Computed properties of MnTaGaC (P-3m1)

MnTaGaC was derived from HfTaGaC (P-3m1; itself a constructed crystal) by replacing Hf by Mn.

We optimised the atoms and lattice with plane-wave r2SCAN in our DFT code, keeping the symmetry. For comparison we relaxed it with the hybrid HSE06 (our DFT code) and PBEsol (our DFT code).

Computing times, on virtual CPUs of a shared AMD EPYC server
Method | k-points | One run
r2SCAN (our DFT code) | 13×13×3 | 81 s on 1 CPU
PBEsol (our DFT code) | 13×13×3 | 45 s on 1 CPU
SCAN (GPAW) | 13×13×3 | not given
HSE06 (our DFT code) | 11×11×3 | 44 s on 8 CPUs
PBEsol+DMFT (w2dynamics) | 16×16×4 | not given
One run is the wall time to compute the 8-atom cell from scratch, at fixed geometry with those k-points, plus any analysis of its bands, orbitals and charges, which differs between methods. DMFT's k-points and times are for primitive cells, which can have fewer atoms, and one run covers its bands and all the iterations of its loop.

r2SCAN tends to overstate a metal's moments. The formation energy's elemental references include diamond-cubic C and antiferromagnetic fcc Mn. HSE06 tends to make a metal's bands too wide and its moments too large, so a GGA is often nearer to measurement. The density of states is a broadened average over interpolated bands, and can be 20% or more from the value at the Fermi level itself. Bulk MnTaGaC was computed with parallel spins. At its relaxed geometry under PBEsol, the lower of two antiparallel starts ends within 15 meV per magnetic atom, so the true order is left open. That test may not hold for r2SCAN, which finds much larger moments.

data_MnTaGaC
_symmetry_space_group_name_H-M 'P-3m1'
_symmetry_Int_Tables_number 164
_cell_length_a 3.027
_cell_length_b 3.027
_cell_length_c 12.965
_cell_angle_alpha 90
_cell_angle_beta 90
_cell_angle_gamma 120
loop_
_atom_site_label
_atom_site_fract_x
_atom_site_fract_y
_atom_site_fract_z
C1 0 0 0
C2 0 0 0.5
Ga1 0.6667 0.3333 0.2323
Mn1 0.3333 0.6667 0.0767
Ta1 0.3333 0.6667 0.4019

Formation energy (eV/atom): r2SCAN gives −0.382, PBEsol gives −0.367
Spin moment per atom (μB): r2SCAN gives 0.60, HSE06 gives 0.78, PBEsol gives 0.54
Volume per atom (Å³): r2SCAN gives 12.86, PBEsol gives 12.54
Bulk modulus (GPa): PBEsol gives 192
Density of states at E_F (states/eV per atom): r2SCAN gives 0.35, HSE06 gives 0.29, PBEsol gives 0.39

It has no band gap in r2SCAN, and the states at the Fermi level are mainly Mn d and Ta d. It has none in HSE06 either. OFR2 in the program VASP has no result, as it failed a test of convergence. Dynamical mean-field theory (PBEsol+DMFT in w2dynamics; U = 6 eV and J = 0.76 eV on Mn d) describes the paramagnet at 600 K. Such results depend on U and J. The paramagnet is a bad metal, in which d electrons of Mn scatter too strongly to form quasiparticles, so it has no mass enhancement. It has unscreened d moments of up to 1.9 μB.

At 0 K, r2SCAN finds no imaginary vibration at the zone centre.